Relaxed crystal structures

Re2RhB (Cmcm), relaxed in r2SCAN:
{"group": "Cmcm", "cell": {"a": 2.869, "b": 9.257, "c": 7.344}, "sites": [["Re", "8f", 0, 0.1314, 0.0698], ["Rh", "4c", 0, 0.4189, 0.25], ["B", "4c", 0, 0.7425, 0.25]]}
